Relaxed structures: F-43m BeS(110) on Pnnm OsSb2(010)

6 cells of BeS(110) on 5 of OsSb2(010), with [1-1-2] along [100]; the film is strained by −0.1% and −4.3% in the plane and +1.2% along its normal. The learned potential PET-MAD placed the film on the substrate, for up to three pairs of terminations. DFT then relaxed up to 6 Å on each side of the interface, with the rest of the substrate held and the rest of the film rigid, and the same atoms of each slab alone.

The interface (66 Be, 35 Os, 66 S and 70 Sb atoms), relaxed in r2SCAN+rVV10:
237
Lattice="0 5.95 0 -16.1279 0 0 0 0 56" pbc="T T F"
Sb -14.519 4.148 6.982
Sb -11.293 4.148 6.982
Sb -8.068 4.148 6.982
Sb -4.842 4.148 6.982
Sb -1.617 4.148 6.982
Os -12.904 5.864 8.218
Os -9.679 5.864 8.218
Os -6.453 5.864 8.218
Os -3.227 5.864 8.218
Os -0.002 5.864 8.218
Sb -14.517 1.901 8.937
Sb -11.291 1.901 8.937
Sb -8.066 1.901 8.937
Sb -4.84 1.901 8.937
Sb -1.615 1.901 8.937
Sb -12.904 4.85 10.513
Sb -9.679 4.85 10.513
Sb -6.453 4.85 10.513
Sb -3.228 4.85 10.513
Sb -0.002 4.85 10.513
Os -14.518 2.957 11.416
Os -11.293 2.957 11.416
Os -8.067 2.957 11.416
Os -4.841 2.957 11.416
Os -1.616 2.957 11.416
Sb -12.902 1.079 12.37
Sb -9.677 1.079 12.37
Sb -6.451 1.079 12.37
Sb -3.226 1.079 12.37
Sb 0 1.079 12.37
Sb -14.515 4.054 13.825
Sb -11.29 4.054 13.825
Sb -8.064 4.054 13.825
Sb -4.838 4.054 13.825
Sb -1.613 4.054 13.825
Os -12.902 0 14.773
Os -9.677 0 14.773
Os -6.451 0 14.773
Os -3.226 0 14.773
Os 0 0 14.773
Sb -14.515 1.896 15.721
Sb -11.29 1.896 15.721
Sb -8.064 1.896 15.721
Sb -4.838 1.896 15.721
Sb -1.613 1.896 15.721
Sb -12.902 4.871 17.177
Sb -9.677 4.871 17.177
Sb -6.451 4.871 17.177
Sb -3.226 4.871 17.177
Sb 0 4.871 17.177
Os -14.515 2.975 18.125
Os -11.29 2.975 18.125
Os -8.064 2.975 18.125
Os -4.838 2.975 18.125
Os -1.613 2.975 18.125
Sb -12.902 1.079 19.073
Sb -9.677 1.079 19.073
Sb -6.451 1.079 19.073
Sb -3.226 1.079 19.073
Sb 0 1.079 19.073
Sb -14.515 4.054 20.528
Sb -11.29 4.054 20.528
Sb -8.064 4.054 20.528
Sb -4.838 4.054 20.528
Sb -1.613 4.054 20.528
Os -12.902 0 21.477
Os -9.677 0 21.477
Os -6.451 0 21.477
Os -3.226 0 21.477
Os 0 0 21.477
Sb -14.515 1.896 22.425
Sb -11.29 1.896 22.425
Sb -8.064 1.896 22.425
Sb -4.838 1.896 22.425
Sb -1.613 1.896 22.425
Sb -12.902 4.871 23.88
Sb -9.677 4.871 23.88
Sb -6.451 4.871 23.88
Sb -3.226 4.871 23.88
Sb 0 4.871 23.88
Os -14.527 2.976 24.836
Os -11.314 2.993 24.801
Os -4.808 2.981 24.848
Os -1.623 2.978 24.824
Os -8.062 3.007 24.907
Sb -16.125 1.092 25.717
Sb -12.919 1.091 25.721
Sb -9.725 1.111 25.731
Sb -6.409 1.099 25.779
Sb -3.224 1.082 25.798
Sb -1.592 4.179 27.141
Sb -11.401 4.043 27.197
Sb -14.53 4.041 27.274
Sb -4.769 4.032 27.285
Sb -8.11 4.399 27.409
Os -16.111 0.053 28.011
Os -12.989 0.078 28.02
Os -10.156 0.158 28.047
Os -6.08 0.12 28.119
Os -3.133 0.051 28.219
Sb -8.131 1.614 28.669
Sb -1.518 1.938 28.917
Sb -14.53 1.753 29.235
Sb -11.517 2.068 29.233
Sb -4.675 1.95 29.32
S -2.963 5.047 30.531
Be -4.292 3.678 31.312
S -6.3 4.093 31.478
S -11.615 5.827 31.549
S -8.928 1.968 31.598
S -14.401 4.055 31.577
S -0.947 1.807 31.655
Be -15.013 2.108 31.658
Be -1.595 5.828 31.727
Be -12.406 3.977 31.781
Be -6.983 2.26 31.901
Be -9.703 0.141 31.968
Be -12.273 0.877 33.284
S -14.321 0.976 33.308
S -6.224 0.965 33.312
S -11.632 2.876 33.337
Be -9.592 2.929 33.333
Be -1.524 2.863 33.338
S -3.577 2.963 33.251
Be -14.946 4.939 33.317
Be -6.846 4.907 33.277
S -8.901 4.897 33.384
S -0.904 4.852 33.374
Be -4.287 1.149 33.646
Be -14.935 1.939 35.056
S -8.938 1.935 35.08
Be -6.898 1.946 35.095
S -0.875 1.922 35.088
S -14.321 3.933 35.079
Be -12.273 3.898 35.07
S -6.246 3.931 35.064
Be -4.213 3.903 35.05
S -11.631 5.888 35.073
Be -9.586 5.896 35.099
S -3.544 5.889 35.076
Be -1.48 5.891 35.083
S -14.312 0.941 36.811
Be -12.261 0.937 36.811
S -6.248 0.941 36.811
Be -4.197 0.937 36.811
S -11.624 2.925 36.811
Be -9.573 2.92 36.811
S -3.56 2.925 36.811
Be -1.509 2.92 36.811
Be -14.949 4.903 36.811
S -8.936 4.908 36.811
Be -6.885 4.903 36.811
S -0.872 4.908 36.811
Be -14.949 1.928 38.551
S -8.936 1.933 38.551
Be -6.885 1.928 38.551
S -0.872 1.933 38.551
S -14.312 3.916 38.551
Be -12.261 3.912 38.551
S -6.248 3.916 38.551
Be -4.197 3.912 38.551
S -11.624 5.9 38.551
Be -9.573 5.895 38.551
S -3.56 5.9 38.551
Be -1.509 5.895 38.551
S -14.312 0.941 40.291
Be -12.261 0.937 40.291
S -6.248 0.941 40.291
Be -4.197 0.937 40.291
S -11.624 2.925 40.291
Be -9.573 2.92 40.291
S -3.56 2.925 40.291
Be -1.509 2.92 40.291
Be -14.949 4.903 40.291
S -8.936 4.908 40.291
Be -6.885 4.903 40.291
S -0.872 4.908 40.291
Be -14.949 1.928 42.031
S -8.936 1.933 42.031
Be -6.885 1.928 42.031
S -0.872 1.933 42.031
S -14.312 3.916 42.031
Be -12.261 3.912 42.031
S -6.248 3.916 42.031
Be -4.197 3.912 42.031
S -11.624 5.9 42.031
Be -9.573 5.895 42.031
S -3.56 5.9 42.031
Be -1.509 5.895 42.031
S -14.312 0.941 43.772
Be -12.261 0.937 43.772
S -6.248 0.941 43.772
Be -4.197 0.937 43.772
S -11.624 2.925 43.772
Be -9.573 2.92 43.772
S -3.56 2.925 43.772
Be -1.509 2.92 43.772
Be -14.949 4.903 43.772
S -8.936 4.908 43.772
Be -6.885 4.903 43.772
S -0.872 4.908 43.772
Be -14.951 1.934 45.481
S -8.94 1.941 45.517
Be -6.887 1.934 45.481
S -0.876 1.941 45.517
S -14.315 3.924 45.517
Be -12.263 3.917 45.481
S -6.252 3.924 45.517
Be -4.199 3.917 45.481
S -11.627 5.907 45.517
Be -9.575 5.9 45.481
S -3.563 5.907 45.517
Be -1.511 5.9 45.481
S -14.31 0.942 47.221
S -6.246 0.942 47.221
S -11.622 2.925 47.221
S -3.558 2.925 47.221
S -8.934 4.909 47.221
S -0.87 4.909 47.221
Be -12.26 0.934 47.293
Be -4.196 0.934 47.293
Be -9.572 2.917 47.293
Be -1.508 2.917 47.293
Be -14.948 4.901 47.293
Be -6.884 4.901 47.293
Be -9.765 0.228 48.57
Be -1.701 0.228 48.57
Be -15.141 2.212 48.57
Be -7.077 2.212 48.57
Be -12.453 4.195 48.57
Be -4.389 4.195 48.57
S -11.67 0.01 49.081
S -3.606 0.01 49.081
S -8.982 1.994 49.081
S -0.918 1.994 49.081
S -14.358 3.977 49.081
S -6.294 3.977 49.081

The strained slab of F-43m BeS(110) alone (66 Be and 66 S atoms), relaxed in r2SCAN+rVV10:
132
Lattice="0 5.95 0 -16.1279 0 0 0 0 30.72" pbc="T T F"
S -11.704 0.032 6.561
S -3.639 0.032 6.56
S -9.016 2.015 6.561
S -0.952 2.015 6.559
S -14.392 3.998 6.56
S -6.326 3.999 6.561
Be -9.792 0.238 7.049
Be -1.726 0.238 7.048
Be -15.167 2.221 7.049
Be -7.103 2.222 7.049
Be -12.48 4.205 7.049
Be -4.413 4.205 7.049
Be -12.297 0.959 8.344
Be -4.232 0.959 8.344
Be -9.609 2.943 8.345
Be -1.544 2.942 8.344
Be -14.985 4.926 8.344
Be -6.92 4.926 8.344
S -14.348 0.969 8.422
S -6.284 0.969 8.422
S -11.66 2.953 8.422
S -3.595 2.953 8.421
S -8.972 4.937 8.422
S -0.907 4.936 8.421
S -8.975 1.972 10.134
S -0.912 1.972 10.134
S -14.351 3.956 10.135
S -6.286 3.956 10.135
S -11.664 5.939 10.134
S -3.599 5.939 10.134
Be -14.987 1.963 10.163
Be -6.923 1.964 10.163
Be -12.299 3.947 10.163
Be -4.234 3.947 10.163
Be -9.611 5.93 10.164
Be -1.547 5.93 10.163
S -14.346 0.972 11.88
Be -12.294 0.967 11.88
S -6.282 0.972 11.88
Be -4.23 0.967 11.88
S -11.658 2.956 11.88
Be -9.606 2.951 11.88
S -3.594 2.956 11.88
Be -1.542 2.951 11.88
Be -14.982 4.934 11.88
S -8.97 4.939 11.88
Be -6.918 4.934 11.88
S -0.906 4.939 11.88
Be -14.982 1.959 13.62
S -8.97 1.964 13.62
Be -6.918 1.959 13.62
S -0.906 1.964 13.62
S -14.346 3.947 13.62
Be -12.294 3.942 13.62
S -6.282 3.947 13.62
Be -4.23 3.942 13.62
S -11.658 5.931 13.62
Be -9.606 5.926 13.62
S -3.594 5.931 13.62
Be -1.542 5.926 13.62
S -14.346 0.972 15.36
Be -12.294 0.967 15.36
S -6.282 0.972 15.36
Be -4.23 0.967 15.36
S -11.658 2.956 15.36
Be -9.606 2.951 15.36
S -3.594 2.956 15.36
Be -1.542 2.951 15.36
Be -14.982 4.934 15.36
S -8.97 4.939 15.36
Be -6.918 4.934 15.36
S -0.906 4.939 15.36
Be -14.982 1.959 17.1
S -8.97 1.964 17.1
Be -6.918 1.959 17.1
S -0.906 1.964 17.1
S -14.346 3.947 17.1
Be -12.294 3.942 17.1
S -6.282 3.947 17.1
Be -4.23 3.942 17.1
S -11.658 5.931 17.1
Be -9.606 5.926 17.1
S -3.594 5.931 17.1
Be -1.542 5.926 17.1
S -14.346 0.972 18.841
Be -12.294 0.967 18.841
S -6.282 0.972 18.841
Be -4.23 0.967 18.841
S -11.658 2.956 18.841
Be -9.606 2.951 18.841
S -3.594 2.956 18.841
Be -1.542 2.951 18.841
Be -14.982 4.934 18.841
S -8.97 4.939 18.841
Be -6.918 4.934 18.841
S -0.906 4.939 18.841
Be -14.985 1.964 20.55
Be -6.921 1.964 20.55
Be -12.297 3.948 20.55
Be -4.233 3.948 20.55
Be -9.609 5.931 20.55
Be -1.545 5.931 20.55
S -8.973 1.972 20.586
S -0.909 1.972 20.586
S -14.349 3.955 20.586
S -6.285 3.955 20.586
S -11.661 5.938 20.586
S -3.597 5.938 20.586
S -14.343 0.973 22.29
S -6.279 0.973 22.29
S -11.655 2.956 22.29
S -3.591 2.956 22.29
S -8.967 4.939 22.29
S -0.903 4.939 22.29
Be -12.293 0.965 22.362
Be -4.229 0.965 22.362
Be -9.605 2.948 22.362
Be -1.542 2.948 22.362
Be -14.981 4.931 22.362
Be -6.918 4.931 22.362
Be -9.799 0.259 23.639
Be -1.735 0.259 23.639
Be -15.175 2.243 23.639
Be -7.111 2.243 23.639
Be -12.487 4.226 23.639
Be -4.423 4.226 23.639
S -11.704 0.041 24.15
S -3.64 0.041 24.15
S -9.015 2.025 24.15
S -0.952 2.025 24.15
S -14.392 4.008 24.15
S -6.328 4.008 24.15
